Relaxed surfaces of SbGa31O48 (P1)

Miller indices refer to the conventional cell with roughly a = 10.2 Å, b = 10.2 Å, c = 10.2 Å, alpha = 119.9°, beta = 88.4°, gamma = 60.1°. A slab's termination, or an adsorbate's site, needn't be the most stable one. Unless it was free, the lattice is the bulk crystal's, which may come from another functional.

A (01-1) slab (62 Ga, 96 O and 2 Sb atoms), relaxed in r2SCAN with the first 79 atoms held:
160
Lattice="10.0468 0 0 5.0122 8.956 0 0 0 30.8214" pbc="T T F"
O 5.53 2.79 11.377
O 10.569 2.792 11.492
Ga 6.244 6.823 11.533
Ga 11.267 6.82 11.532
Ga 3.73 2.179 11.782
Ga 8.762 2.157 11.788
O 8.086 6.73 12.143
O 8.07 3.941 12.157
O 2.996 3.959 12.173
O 5.207 5.32 12.174
O 10.264 5.325 12.231
O 2.268 0.826 12.259
O 7.271 0.836 12.258
O 13.061 6.663 12.258
Ga 13.767 8.44 12.709
Ga 8.769 8.461 12.694
Ga 6.262 3.853 12.846
Ga 11.263 3.814 12.957
O 5.535 7.824 13.076
O 10.574 7.817 13.086
O 4.466 1.281 13.506
O 9.485 1.306 13.537
Ga 3.734 5.33 13.624
Ga 8.843 5.385 13.612
Ga 1.243 0.687 13.901
Ga 6.279 0.694 13.9
O 7.026 5.347 14.073
O 4.688 3.757 14.176
O 1.946 2.473 14.324
O 7.004 2.496 14.331
O 7.745 8.309 14.348
O 9.789 3.854 14.356
O 11.991 5.195 14.383
O 12.776 8.303 14.367
Ga 6.266 6.992 14.781
Ga 11.295 6.986 14.815
Ga 3.72 2.291 15.024
Ga 8.832 2.325 15.068
O 4.473 6.293 15.2
O 9.489 6.37 15.202
O 5.531 8.779 15.619
O 10.564 8.81 15.629
Ga 11.271 3.872 15.786
Sb 6.209 3.998 15.806
Ga 8.747 8.166 15.992
Ga 13.772 8.194 16.023
O 3.015 0.992 16.436
O 10.315 2.343 16.446
O 8.05 1.02 16.458
O 5.181 2.325 16.465
O 3.043 3.739 16.497
O 7.238 6.781 16.461
O 12.291 6.855 16.477
O 8.218 3.7 16.568
Ga 3.666 5.549 16.983
Ga 8.779 5.539 16.982
Ga 1.22 0.846 17.161
Ga 6.237 0.85 17.184
O 10.581 4.906 17.323
O 5.366 4.968 17.654
O 9.459 7.348 17.731
O 4.426 7.391 17.75
Ga 3.723 2.415 17.915
Ga 8.784 2.412 17.931
Ga 11.271 6.724 18.131
Ga 6.23 6.711 18.166
O 6.946 8.502 18.547
O 4.739 0.921 18.576
O 9.802 0.923 18.574
O 1.937 2.283 18.628
O 6.93 2.304 18.593
O 7.726 5.39 18.606
O 12.724 5.391 18.62
O 11.958 8.513 18.554
Ga 11.274 4.067 19.075
Ga 6.218 4.065 19.158
Ga 8.745 8.379 19.273
Ga 13.773 8.399 19.278
O 9.477 3.444 19.449
Sb 1.247 0.925 7.156
O 2.989 3.63 7.26
O 10.591 5.468 7.37
O 7.776 3.768 7.641
O 5.594 5.444 7.575
Ga 3.758 5.207 7.74
Ga 8.89 5.27 7.808
Ga 6.415 0.691 7.886
O 8.193 0.785 7.894
O 10.339 8.275 7.934
O 3.014 0.761 8.036
O 8.021 6.888 7.992
O 13.037 6.857 7.998
O 5.39 8.365 8.029
O 5.554 2.205 8.409
Ga 3.673 2.503 8.522
Ga 8.72 2.493 8.638
Ga 11.253 6.673 8.582
O 10.565 2.079 8.65
Ga 6.278 6.829 8.689
Ga 6.211 4.052 8.807
Ga 8.805 8.235 9.209
Ga 13.791 8.244 9.227
O 4.359 4.203 9.412
O 9.461 4.217 9.501
Ga 11.218 3.679 9.882
O 6.976 5.39 10
O 7.712 2.225 10.135
O 2.588 2.326 10.103
O 12.024 5.37 10.073
O 4.764 6.838 10.109
O 9.835 6.802 10.09
O 7.024 8.152 10.145
O 12.033 8.272 10.085
Ga 1.29 0.891 10.645
Ga 6.263 1.11 10.724
O 4.465 0.424 10.831
Ga 3.786 5.296 10.824
Ga 8.715 5.322 10.839
O 9.533 0.392 10.933
O 4.447 3.445 19.375
Ga 6.194 0.977 19.942
Ga 1.191 0.967 19.95
O 10.507 5.803 20.02
Ga 3.704 5.095 20.121
Ga 8.729 5.115 20.123
O 5.475 5.736 20.213
O 7.962 6.925 20.742
O 12.988 6.944 20.733
O 5.18 8.357 20.691
O 10.194 8.362 20.684
O 2.929 0.789 20.809
O 7.95 0.803 20.779
O 2.343 3.915 20.772
O 7.378 3.901 20.792
O 5.52 2.033 21.351
O 10.554 2.018 21.356
Ga 6.165 6.888 21.649
Ga 11.201 6.899 21.589
Ga 3.689 2.171 21.983
Ga 8.709 2.183 21.951
Ga 8.674 8.313 22.102
Ga 13.697 8.315 22.101
Ga 6.264 3.725 22.278
Ga 11.294 3.71 22.256
O 9.464 3.914 22.615
O 4.434 3.903 22.658
O 11.957 8.24 22.836
Ga 1.101 0.9 22.917
Ga 6.133 0.905 22.916
O 11.849 5.413 22.928
O 4.6 6.871 22.917
O 9.642 6.86 22.872
O 6.939 8.235 22.859
Ga 3.575 5.446 23.037
O 6.836 5.41 22.976
Ga 8.609 5.445 23.041
O 4.338 0.765 23.213
O 9.35 0.773 23.203
O 2.179 2.395 23.228
O 7.208 2.399 23.22

A (101) slab (62 Ga, 96 O and 2 Sb atoms), relaxed in r2SCAN with the first 64 atoms held:
160
Lattice="10.0468 0 0 -0.0172 10.2985 0 0 0 27.6718" pbc="T T F"
Ga 1.235 0.223 11.131
Ga 6.275 0.187 11.14
Ga 3.73 2.755 11.111
Ga 8.762 2.772 11.126
Ga 1.243 5.346 11.138
Ga 6.279 5.342 11.132
Ga 8.759 7.915 11.126
Ga 3.735 7.906 11.167
O 7.271 3.909 11.948
O 2.731 1.335 11.969
O 7.729 1.347 11.96
O 2.268 3.915 11.955
O 2.733 6.471 11.982
O 7.764 6.49 11.976
O 7.278 9.05 11.971
O 2.225 9.078 12.04
Ga 1.223 2.542 12.746
Ga 6.279 2.472 12.791
Ga 3.757 5.023 12.795
Ga 8.754 5.047 12.804
Ga 1.253 7.575 12.82
Ga 6.283 7.607 12.806
Ga 3.766 10.212 12.767
Ga 8.701 10.207 12.758
O 0.371 0.791 12.856
O 5.586 0.553 13.096
O 4.482 3.134 13.092
O 9.462 3.201 13.097
O 0.522 5.7 13.103
O 5.561 5.712 13.103
O 4.477 8.275 13.094
O 9.508 8.317 13.158
O 8.095 0.536 14.525
O 3.223 0.616 14.517
O 1.935 3.076 14.516
O 6.988 3.116 14.514
O 3.074 5.552 14.533
O 8.048 5.685 14.523
O 6.979 8.268 14.526
O 2.014 7.926 14.577
Sb 1.197 10.118 14.703
Ga 3.789 2.47 14.803
Ga 8.775 2.455 14.81
Ga 1.232 4.997 14.803
Ga 6.255 4.997 14.806
Ga 3.83 7.525 14.807
Ga 8.769 7.566 14.846
Ga 6.258 10.173 14.818
O 5.252 6.422 15.64
O 4.777 9.006 15.645
O 0.186 1.312 15.707
O 5.32 1.286 15.703
O 4.807 3.844 15.664
O 9.791 3.847 15.665
O 0.195 6.378 15.677
O 9.722 8.913 15.827
Ga 3.837 0.162 16.5
Ga 1.242 2.741 16.514
Ga 6.272 2.724 16.53
Ga 3.765 5.264 16.483
Ga 8.785 5.271 16.502
Ga 1.25 7.764 16.504
Ga 6.251 7.878 16.472
Ga 8.772 0.145 16.553
Sb 6.195 5.083 6.832
O 3.017 0.711 7.222
O 8.025 0.69 7.229
O 1.964 3.311 7.226
O 7.038 3.287 7.217
O 8.002 5.85 7.224
O 3.014 5.884 7.234
O 1.959 8.444 7.248
O 6.993 8.412 7.245
Ga 8.638 2.418 7.618
Ga 3.571 2.45 7.602
Ga 1.39 5.062 7.622
Ga 3.569 7.626 7.645
Ga 8.623 7.6 7.638
Ga 1.388 10.183 7.624
Ga 6.393 10.171 7.635
O 4.724 3.856 8.118
O 0.252 1.277 8.158
O 5.29 1.295 8.205
O 9.733 3.859 8.168
O 0.219 6.435 8.177
O 5.273 6.412 8.224
O 4.728 9.007 8.203
O 9.748 9.002 8.205
Ga 1.184 2.765 9.03
Ga 3.803 0.179 9.072
Ga 8.801 0.153 9.062
Ga 6.232 2.829 9.068
Ga 8.695 5.249 9.052
Ga 3.808 5.311 9.072
Ga 1.179 7.884 9.078
Ga 6.224 7.857 9.077
O 3.027 2.096 9.454
O 8.053 2.076 9.462
O 6.936 4.636 9.482
O 1.96 4.687 9.466
O 8.046 7.209 9.474
O 3.019 7.253 9.495
O 1.948 9.826 9.491
O 6.958 9.788 9.484
O 0.517 2.143 10.72
O 5.526 2.08 10.786
O 4.466 4.648 10.79
O 9.486 4.672 10.787
O 0.515 7.24 10.818
O 5.537 7.227 10.809
O 4.452 9.801 10.816
O 9.467 9.785 10.772
O 3.046 2.037 16.822
O 1.963 4.592 16.844
O 6.99 4.594 16.834
O 8.022 7.145 16.845
O 1.997 9.742 16.811
O 6.986 9.745 16.849
O 8.057 2.027 16.854
O 3.05 7.133 16.873
O 5.552 7.171 18.146
O 0.539 2.02 18.166
O 5.551 2.028 18.181
O 4.475 4.593 18.156
O 9.499 4.584 18.165
O 0.52 7.151 18.171
O 4.487 9.747 18.157
O 9.507 9.766 18.194
Ga 1.314 0.095 18.572
Ga 6.328 0.097 18.592
Ga 3.717 2.673 18.571
Ga 8.744 2.671 18.586
Ga 1.286 5.234 18.592
Ga 6.312 5.254 18.565
Ga 3.717 7.8 18.58
Ga 8.732 7.819 18.563
O 2.792 1.193 19.425
O 2.228 3.768 19.445
O 7.248 3.781 19.444
O 7.801 6.353 19.44
O 2.224 8.918 19.426
O 7.254 8.926 19.443
O 7.812 1.2 19.454
O 2.771 6.344 19.467
Ga 1.08 2.391 20.031
Ga 6.101 2.398 20.033
Ga 3.928 4.965 20.026
Ga 8.939 4.965 20.026
Ga 1.075 7.535 20.029
Ga 6.107 7.541 20.011
Ga 3.922 10.112 20.014
Ga 8.956 10.119 20.042
O 5.545 0.649 20.417
O 0.539 0.651 20.429
O 4.488 3.226 20.417
O 9.513 3.221 20.41
O 0.505 5.79 20.414
O 5.538 5.801 20.397
O 4.491 8.369 20.395
O 9.515 8.37 20.412

A (110) slab (62 Ga, 96 O and 2 Sb atoms), relaxed in r2SCAN with the first 78 atoms held:
160
Lattice="10.0468 0 0 4.9951 9.0318 0 0 0 30.7362" pbc="T T F"
Ga 1.271 0.743 11.482
Ga 6.3 0.773 11.5
Ga 3.75 5.439 11.727
Ga 8.778 5.45 11.71
O 9.477 3.668 12.131
O 4.494 0.924 12.212
O 7.296 2.288 12.195
O 4.464 3.636 12.164
O 5.207 6.751 12.154
O 10.264 6.807 12.169
O 9.525 0.896 12.283
O 2.243 2.248 12.259
Ga 8.843 8.124 12.589
Ga 13.781 8.116 12.644
O 7.026 8.543 12.783
Ga 6.275 3.796 12.888
Ga 11.282 3.824 12.913
O 11.991 8.782 13.033
O 8.07 6.26 13.443
O 13.043 6.282 13.432
Ga 3.784 2.309 13.604
Ga 8.718 2.314 13.595
Ga 6.262 6.877 13.763
Ga 11.263 6.968 13.838
O 5.586 2.411 14.317
O 2.731 3.782 14.304
O 7.729 3.796 14.308
O 5.53 5.132 14.255
O 10.569 5.24 14.292
O 4.688 8.093 14.311
O 9.789 8.295 14.282
O 10.418 2.744 14.372
Sb 1.214 0.674 14.646
Ga 6.276 0.612 14.757
Ga 3.73 5.302 14.968
Ga 8.762 5.3 14.99
O 8.095 1.234 15.128
O 3.223 1.287 15.188
O 7.004 7.804 15.548
O 11.993 7.789 15.568
Ga 6.279 3.767 15.707
Ga 11.27 3.844 15.738
Ga 8.832 8.437 15.963
Ga 13.767 8.384 15.98
O 5.32 0.705 16.421
O 10.232 0.716 16.444
O 4.482 3.904 16.421
O 7.271 5.286 16.393
O 12.315 5.283 16.403
O 4.466 6.611 16.405
O 9.485 6.648 16.392
O 9.462 3.939 16.478
Ga 3.789 2.123 16.867
Ga 8.775 2.109 16.859
Ga 6.279 6.779 17.092
Ga 11.29 6.777 17.099
O 1.935 2.708 17.197
O 6.988 2.733 17.228
O 8.067 0.231 17.685
O 3.055 0.261 17.667
Ga 3.757 5.237 17.793
Ga 8.754 5.244 17.817
Ga 1.242 0.884 18.077
Ga 6.272 0.86 18.071
O 4.807 2.214 18.487
O 9.791 2.215 18.489
O 5.561 5.383 18.532
O 10.569 5.376 18.522
O 12.78 6.737 18.505
O 7.764 6.753 18.517
O 5.551 8.112 18.476
O 10.566 8.092 18.501
Ga 6.255 3.581 18.932
Ga 11.279 3.582 18.93
O 3.074 4.124 19.228
Ga 13.782 8.231 19.206
Ga 8.759 8.27 19.19
O 8.048 4.209 19.33
O 1.861 2.133 7.608
O 6.905 2.108 7.591
O 4.719 3.745 7.586
O 9.747 3.765 7.594
Ga 6.142 6.82 7.75
O 9.396 6.793 7.838
Ga 11.173 6.809 7.757
O 4.478 0.622 7.927
O 9.496 0.627 7.943
Ga 3.651 2.249 7.915
Ga 8.696 2.262 7.889
O 4.366 6.797 7.873
O 7.141 8.267 7.875
O 12.176 8.252 7.929
O 6.992 5.266 8.101
O 12.041 5.271 8.116
Ga 3.807 5.086 8.539
Ga 8.815 5.108 8.551
Ga 1.194 0.696 8.669
Ga 6.213 0.691 8.683
Ga 6.242 3.524 8.792
Ga 11.248 3.559 8.853
Ga 8.715 8.281 9.128
Ga 13.744 8.303 9.181
O 3.028 3.405 9.488
O 8.054 3.427 9.469
O 5.472 2.145 9.963
O 10.496 2.131 9.994
O 10.022 5.241 9.981
O 4.909 5.272 10.024
O 2.728 0.729 10.083
O 7.75 0.751 10.106
O 5.48 8.349 10.052
O 10.498 8.347 10.057
O 8.04 7.031 10.514
Ga 6.24 6.494 10.656
Ga 11.283 6.507 10.67
O 13.048 7.185 10.724
Ga 3.731 2.294 10.849
Ga 8.762 2.327 10.837
O 7.002 4.906 11.526
O 12.033 4.893 11.516
O 1.945 1.76 19.785
O 6.989 1.751 19.834
Ga 6.308 6.709 19.864
Ga 3.719 2.44 19.981
Ga 8.752 2.496 19.985
Ga 11.34 6.664 19.951
O 5.199 3.734 20.573
O 10.184 3.769 20.586
O 4.517 6.833 20.63
O 7.294 8.259 20.622
O 9.53 6.849 20.662
O 12.352 8.223 20.657
O 4.504 0.789 20.767
O 9.519 0.886 20.808
Ga 3.894 5.092 21.204
O 12.137 5.495 21.182
Ga 8.885 5.147 21.329
O 7.023 5.628 21.266
Ga 6.339 0.64 21.539
Ga 1.259 0.639 21.591
O 3.093 3.302 21.943
O 8.076 3.395 22.046
Ga 6.25 3.825 22.133
Ga 11.343 3.929 22.074
Ga 8.657 8.031 22.114
Ga 13.604 7.958 22.223
Ga 3.953 1.832 22.64
Ga 9.002 1.871 22.611
O 5.363 8.224 22.708
O 2.765 0.545 22.849
O 5.705 2.139 22.798
O 10.751 2.22 22.793
O 10.408 8.312 22.764
O 7.818 0.564 22.866
O 5.127 5.13 22.899
O 10.191 5.176 22.903
Ga 6.273 6.614 22.868
O 7.994 6.828 23.355
O 12.806 6.802 23.412
Sb 10.952 6.789 23.948

A (1-11) slab (62 Ga, 96 O and 2 Sb atoms), relaxed in r2SCAN with the first 64 atoms held:
160
Lattice="10.2741 0 0 -0.1636 14.3985 0 0 0 24.5168" pbc="T T F"
O 3.969 10.184 10.286
O 5.699 6.279 10.4
O 4.146 2.703 10.471
O 5.575 13.542 10.454
Ga 4.927 0.854 10.835
Ga 4.907 4.433 10.85
Sb 4.744 8.054 10.879
Ga 2.162 9.883 10.943
Ga 4.826 11.75 10.858
Ga 10.202 0.636 10.986
Ga 2.243 2.646 10.983
Ga 10.2 4.252 10.985
Ga 2.146 6.183 10.972
Ga 10.144 7.838 10.989
Ga 10.121 11.444 10.991
Ga 2.109 13.457 10.966
Ga 7.519 2.456 11.09
Ga 7.503 6.015 11.098
Ga 7.488 9.674 11.146
Ga 7.382 13.219 11.117
O 8.291 0.593 11.439
O 6.706 4.168 11.475
O 8.243 7.787 11.491
O 6.624 11.373 11.502
O 1.8 4.459 11.742
O 1.74 11.702 11.733
O 0.278 2.385 11.759
O 0.245 9.58 11.759
O 3.554 14.243 12.023
O 8.977 5.196 12.196
O 3.486 6.755 12.219
O 8.909 12.397 12.209
O 5.943 1.627 12.297
O 5.989 8.903 12.44
O 0.913 6.996 12.513
O 0.908 14.182 12.498
O 2.822 9.495 12.739
O 2.834 2.318 12.801
O 4.382 4.374 12.77
O 4.285 11.659 12.759
O 8.188 2.69 12.967
O 6.575 6.249 13.013
O 8.2 9.914 13.026
O 6.535 13.439 13.042
Ga 7.458 0.802 13.386
Ga 7.387 4.394 13.415
Ga 7.334 11.582 13.424
Ga 4.739 2.563 13.537
Ga 7.389 7.988 13.46
Ga 2.356 11.383 13.534
Ga 2.472 0.596 13.578
Ga 9.984 2.457 13.629
Ga 2.413 4.169 13.568
Ga 4.691 6.112 13.612
Ga 2.39 7.753 13.579
Ga 4.66 9.782 13.593
Ga 9.936 13.163 13.633
Ga 4.633 13.404 13.551
Ga 9.966 6.002 13.68
Ga 9.971 9.571 13.66
O 9.296 0.526 13.868
O 0.519 4.171 14.025
O 0.449 11.32 14.039
O 9.186 7.737 14.073
O 1.287 1.81 7.186
O 1.111 9.058 7.211
O 6.588 7.196 7.348
O 3.524 11.251 7.336
O 6.348 14.195 7.447
O 8.309 2.359 7.537
O 8.159 9.826 7.528
O 3.59 3.416 7.616
O 9.638 4.536 7.681
O 9.528 11.836 7.686
O 1.65 6.198 7.912
O 1.457 13.495 7.871
Ga 10.198 2.582 8.045
Ga 10.051 9.961 8.001
Ga 2.309 0.804 8.249
Ga 2.205 8.009 8.175
O 4.003 8.35 8.275
Ga 7.633 8.293 8.343
Ga 4.512 10.11 8.337
Ga 7.694 0.795 8.391
Ga 2.47 4.552 8.427
Ga 10.06 6.161 8.446
Ga 2.234 11.893 8.372
Ga 8.004 3.973 8.462
O 6.079 4.125 8.514
Ga 6.127 5.982 8.528
Ga 7.785 11.436 8.499
Ga 5.142 13.375 8.511
Ga 9.938 13.407 8.525
O 4.174 0.726 8.614
Ga 4.872 2.566 8.552
O 5.84 11.483 8.66
O 9.462 7.936 8.91
O 9.626 0.804 9.003
O 7.954 5.783 9.276
O 7.99 13.149 9.327
O 1.216 3.484 9.443
O 1.138 10.725 9.418
O 6.433 1.701 9.623
O 6.468 8.882 9.747
O 3.373 12.697 9.707
O 3.457 5.316 9.852
O 8.822 3.301 10.045
O 8.733 10.561 10.026
O 1.909 0.895 10.192
O 1.825 8.062 10.19
O 0.29 5.987 10.264
O 0.259 13.188 10.297
O 4.322 0.839 14.246
O 4.242 8.03 14.246
O 2.729 5.91 14.445
O 2.677 13.156 14.352
O 6.132 3.517 14.487
O 6.063 10.726 14.516
O 1.197 1.557 14.719
O 1.112 8.701 14.745
O 8.489 5.192 14.856
O 8.451 12.334 14.881
O 3.376 10.548 15.048
O 3.49 3.358 15.086
O 6.848 0.947 15.18
O 6.774 8.143 15.228
O 5.341 6.056 15.576
O 5.253 13.258 15.559
O 8.959 2.682 15.788
Ga 10.07 4.292 15.918
O 0.459 6.178 15.942
O 8.938 9.749 15.864
Ga 10.037 11.369 15.937
Ga 4.926 0.708 16.014
Ga 7.034 2.692 15.985
Ga 9.484 7.827 15.987
Ga 4.825 7.892 16.025
Ga 6.987 9.876 16.036
O 0.447 13.219 15.98
Ga 2.267 2.345 16.102
Ga 2.19 9.494 16.122
Ga 7.131 13.146 16.051
Ga 7.224 5.966 16.177
Ga 2.356 6.061 16.34
Ga 2.345 13.258 16.283
Sb 9.903 0.746 16.496
Ga 4.816 4.204 16.51
Ga 4.772 11.394 16.486
O 3.039 0.673 16.61
O 2.968 7.858 16.637
O 5.251 9.495 16.838
O 5.343 2.29 16.851
O 1.119 3.508 16.876
O 6.673 11.563 16.935
O 6.721 4.359 16.95
O 1.035 10.575 16.953
O 8.348 7.021 17.121
O 8.179 14.208 17.084
O 3.464 5.068 17.347
O 3.397 12.237 17.303

A (11-1) slab (62 Ga, 96 O and 2 Sb atoms), relaxed in r2SCAN with the first 64 atoms held:
160
Lattice="10.2741 0 0 0.2641 10.3176 0 0 0 28.9931" pbc="T T F"
O 8.607 0.241 11.829
O 9.173 2.926 11.771
O 4.154 8.098 11.769
O 3.547 5.469 11.93
O 0.492 4.923 12.516
O 8.197 5.871 12.494
O 5.763 10.102 12.523
O 2.948 0.794 12.556
Ga 10.201 1.52 12.57
Ga 7.646 4.037 12.568
Ga 5.143 6.633 12.61
Ga 2.68 9.215 12.562
Ga 10.142 6.704 12.719
Ga 7.598 9.344 12.727
Ga 4.897 1.608 12.809
O 6.799 2.118 12.833
Ga 2.373 4.194 12.802
O 1.752 7.306 12.842
O 0.876 9.918 12.81
O 5.839 4.708 12.875
O 8.938 8.111 13.329
O 1.173 2.679 13.563
O 3.818 3.155 13.612
O 6.365 7.823 13.576
O 9.397 1.327 14.337
O 8.391 3.757 14.347
O 3.42 8.863 14.343
Ga 2.572 1.618 14.401
Ga 10.302 4.21 14.379
O 4.363 6.281 14.354
Ga 7.842 6.775 14.358
Ga 5.321 9.366 14.382
Ga 7.558 1.815 14.602
Ga 5.027 4.367 14.594
O 2.007 5.02 14.638
O 9.726 6.039 14.647
Ga 2.566 6.899 14.59
Sb 10.196 9.482 14.595
O 7.345 10.201 14.621
O 4.474 0.874 14.656
O 1.356 0.401 15.4
O 6.043 2.923 15.401
O 6.631 5.606 15.375
O 1.166 7.941 15.481
O 2.935 2.436 16.104
O 0.378 3.479 16.146
O 8.274 7.656 16.08
O 5.697 8.637 16.141
Ga 7.62 4.15 16.201
Ga 5.148 6.737 16.178
Ga 2.666 9.252 16.221
Ga 10.085 1.611 16.262
Ga 4.84 1.706 16.366
Ga 2.344 4.261 16.389
O 4.246 4.774 16.434
Ga 10.112 6.809 16.387
Ga 7.614 9.46 16.425
O 8.289 2.278 16.479
O 3.377 7.378 16.505
O 9.421 10.124 16.712
O 3.61 0.154 17.151
O 6.266 0.674 17.208
O 8.868 5.35 17.175
O 1.273 5.811 17.228
Sb 4.68 4.483 7.179
O 4.538 6.499 7.202
O 7.719 9.948 7.341
O 0.42 0.653 7.406
O 2.508 4.935 7.429
O 2.558 8.816 7.576
Ga 2.599 6.799 7.688
O 0.633 7.295 7.777
Ga 0.667 9.217 7.797
O 5.619 2.241 7.894
Ga 7.08 1.185 8.071
O 6.495 5.093 8.134
Ga 10.281 1.698 8.79
O 8.401 2.329 8.775
Ga 7.743 8.894 8.814
Ga 5.439 6.696 8.883
O 8.185 7.132 8.948
O 2.85 2.092 9.024
O 0.492 3.436 9.012
O 5.782 8.521 9.016
Ga 2.31 3.969 9.054
Ga 7.693 4.089 9.085
Ga 3.234 9.018 9.239
O 9.645 9.481 9.214
Ga 4.672 1.695 9.348
O 4.226 4.413 9.254
Ga 10.037 6.621 9.261
O 3.499 7.141 9.403
O 6.474 0.718 9.936
O 8.985 5.107 9.977
O 1.33 5.697 10.015
O 3.877 0.043 10.062
O 0.602 1.054 10.639
O 6.889 3.561 10.702
O 5.936 6.159 10.716
O 1.929 8.81 10.653
Ga 2.463 1.603 10.839
Ga 0.171 4.123 10.789
Ga 7.828 6.733 10.825
Ga 5.534 9.24 10.803
Ga 10.353 9.443 10.934
Ga 5.055 4.322 11.001
Ga 2.527 6.814 11.026
O 9.851 7.501 11.003
Ga 7.584 1.71 11.08
O 4.536 2.439 11.123
O 1.984 3.395 11.129
O 7.289 8.536 11.056
O 6.797 3.792 17.858
O 5.905 6.362 17.937
O 1.815 8.934 17.869
O 0.636 1.223 17.996
Ga 2.578 1.682 18.02
Ga 10.267 4.303 18.038
Ga 7.851 6.868 18.021
Ga 5.261 9.442 18.045
Ga 5.057 4.436 18.105
Ga 7.403 1.957 18.202
O 1.882 3.533 18.219
Ga 2.437 7.108 18.178
O 7.153 8.699 18.243
Ga 10.365 9.583 18.201
O 4.382 2.59 18.345
O 9.669 7.739 18.374
O 3.536 5.702 18.948
O 9.111 3.143 19.025
O 4.127 8.267 19.049
O 8.495 0.617 19.115
O 2.725 0.754 19.677
Ga 10.023 1.583 19.74
Ga 2.322 4.569 19.732
O 7.981 5.931 19.662
Ga 5.061 6.68 19.721
O 0.562 4.998 19.848
Ga 7.594 9.698 19.79
O 5.838 10.17 19.852
O 6.691 2.305 19.995
Ga 7.398 4.084 19.962
O 5.519 4.622 20.023
O 1.738 7.393 19.99
Ga 2.424 9.189 20
O 0.544 9.715 20.069
Ga 4.911 2.748 20.332
Ga 10.212 7.838 20.341
O 3.172 3.51 20.882
O 8.463 8.625 20.91
Ga 2.43 1.82 21.21
O 0.654 2.167 21.202
Ga 9.696 4.896 21.22
Ga 7.715 6.942 21.234
O 5.941 7.295 21.193
Ga 4.677 10.113 21.206
O 4.292 1.545 21.742
O 8.16 4.19 21.669
O 9.592 6.651 21.747
O 3.192 9.325 21.691

A (01-2) slab (62 Ga, 96 O and 2 Sb atoms), relaxed in r2SCAN with the first 64 atoms held:
160
Lattice="10.2631 0 0 -0.2025 14.374 0 0 0 24.5193" pbc="T T F"
O 3.226 2.634 10.5
O 4.709 6.275 10.459
O 3.123 9.927 10.463
O 4.651 13.492 10.467
Ga 4.067 0.951 10.845
Ga 3.879 11.747 10.842
Ga 9.032 1.187 10.892
Ga 6.695 2.755 10.936
Ga 3.966 4.484 10.855
Ga 3.888 8.209 10.887
Ga 6.585 9.961 10.924
Ga 8.879 11.895 10.877
Ga 6.564 13.515 10.922
Ga 8.959 4.736 10.985
Ga 6.636 6.329 10.954
Ga 8.905 8.349 10.972
Ga 1.425 2.953 11.085
Ga 1.305 10.167 11.082
Ga 1.274 13.735 11.072
Ga 1.291 6.542 11.154
O 8.507 13.738 11.393
O 0.653 1.199 11.486
O 2.164 4.834 11.482
O 2.081 12.04 11.491
O 0.486 8.473 11.564
O 7.087 4.477 11.729
O 6.986 11.68 11.717
O 8.586 6.592 11.77
O 5.303 1.951 12.023
O 5.173 9.172 12.002
O 10.182 3.794 12.208
O 10.067 11.031 12.207
O 3.063 0.171 12.312
O 2.928 7.377 12.348
O 7.989 1.964 12.533
O 7.829 9.182 12.499
O 4.537 4.526 12.721
O 6.028 6.655 12.75
O 4.431 11.747 12.752
O 6.01 13.838 12.797
O 2.294 2.755 13.041
O 0.648 6.332 13.019
O 2.194 9.961 13.039
O 0.64 13.528 13.019
Ga 1.586 1.02 13.441
Ga 1.48 4.604 13.382
Ga 1.407 8.21 13.421
Ga 1.412 11.778 13.407
Ga 4.195 2.795 13.535
Ga 6.483 4.811 13.539
Ga 4.146 6.403 13.516
Ga 6.407 8.382 13.547
Ga 4.091 9.989 13.542
Ga 6.341 11.956 13.528
Ga 6.503 1.223 13.593
Ga 4.065 13.598 13.555
Sb 8.941 13.852 13.599
Ga 9.19 3.034 13.703
Ga 9.117 6.627 13.669
Ga 9.068 10.159 13.665
O 8.379 4.873 14.051
O 9.87 8.475 14.099
O 8.22 11.869 14.104
O 10.097 1.416 14.201
O 7.806 0.022 7.194
O 7.639 7.2 7.258
O 2.431 1.993 7.43
O 5.389 5.388 7.466
O 2.386 9.18 7.467
O 5.225 12.837 7.54
O 0.613 13.68 7.514
O 0.726 6.553 7.634
O 9.513 11.614 7.623
O 9.563 4.483 7.678
O 7.195 10.055 7.839
O 7.327 2.801 7.87
Sb 3.847 6.433 7.969
Ga 8.973 13.518 7.999
Ga 9.064 6.396 8.06
Ga 6.716 1.028 8.202
Ga 1.311 0.894 8.313
Ga 6.645 8.297 8.268
Ga 6.37 11.688 8.311
Ga 6.551 4.415 8.416
Ga 1.193 8.205 8.449
Ga 0.963 11.997 8.444
Ga 9.185 2.862 8.478
Ga 1.001 4.852 8.532
Ga 9.047 10.052 8.465
O 4.824 1.104 8.592
Ga 3.596 2.739 8.579
O 4.795 8.413 8.636
Ga 3.545 10.013 8.568
Ga 3.936 13.586 8.564
O 2.973 4.635 8.696
O 2.893 11.923 8.664
O 9.704 1.031 8.905
O 9.532 8.219 8.948
O 0.796 3.134 9.332
O 0.719 10.253 9.291
O 7.58 12.664 9.35
O 7.674 5.508 9.457
O 2.579 0.109 9.618
O 5.39 3.608 9.714
O 5.292 10.885 9.702
O 2.347 7.41 9.778
O 0.057 5.681 10.035
O 0.064 12.807 9.956
O 7.059 0.944 10.145
O 7.004 8.126 10.188
O 8.439 10.188 10.242
O 8.547 3 10.262
O 4.561 8.142 14.22
O 4.669 0.962 14.252
O 6.121 3.039 14.34
O 5.994 10.209 14.34
O 2.752 5.461 14.468
O 2.666 12.639 14.493
O 7.687 7.507 14.777
O 0.375 3.898 14.866
O 0.272 11.006 14.853
O 5.431 5.638 15.012
O 5.348 12.855 15.037
O 7.734 0.625 15.159
O 2.163 0.785 15.202
O 2.025 8.024 15.18
O 3.478 2.926 15.579
O 3.402 10.111 15.566
O 10.098 6.425 15.796
O 9.974 13.556 15.793
Ga 3.975 1.076 16.031
Ga 9.452 1.244 16.034
O 8.344 3.012 16.035
Ga 8.982 4.843 15.995
Ga 1.784 6.299 15.99
Ga 3.916 8.275 15.988
Ga 9.449 8.328 15.998
O 8.251 10.014 16.049
Ga 8.903 11.902 15.999
Ga 1.664 13.452 16.02
Ga 6.549 6.687 16.136
Ga 1.494 10.17 16.141
Ga 1.566 3.044 16.154
Ga 6.417 13.882 16.25
Ga 6.447 2.885 16.316
Ga 6.366 10.093 16.315
Ga 3.988 4.767 16.45
Ga 3.874 11.939 16.474
O 5.76 8.322 16.628
O 5.765 1.152 16.76
O 3.523 6.666 16.798
O 3.406 13.816 16.838
O 2.082 4.642 16.943
O 1.965 11.783 16.938
O 7.782 5.745 17.009
O 7.615 12.741 16.956
O 0.48 1.921 17.081
O 0.4 9.087 17.085
O 5.424 4.019 17.251
O 5.285 11.147 17.276
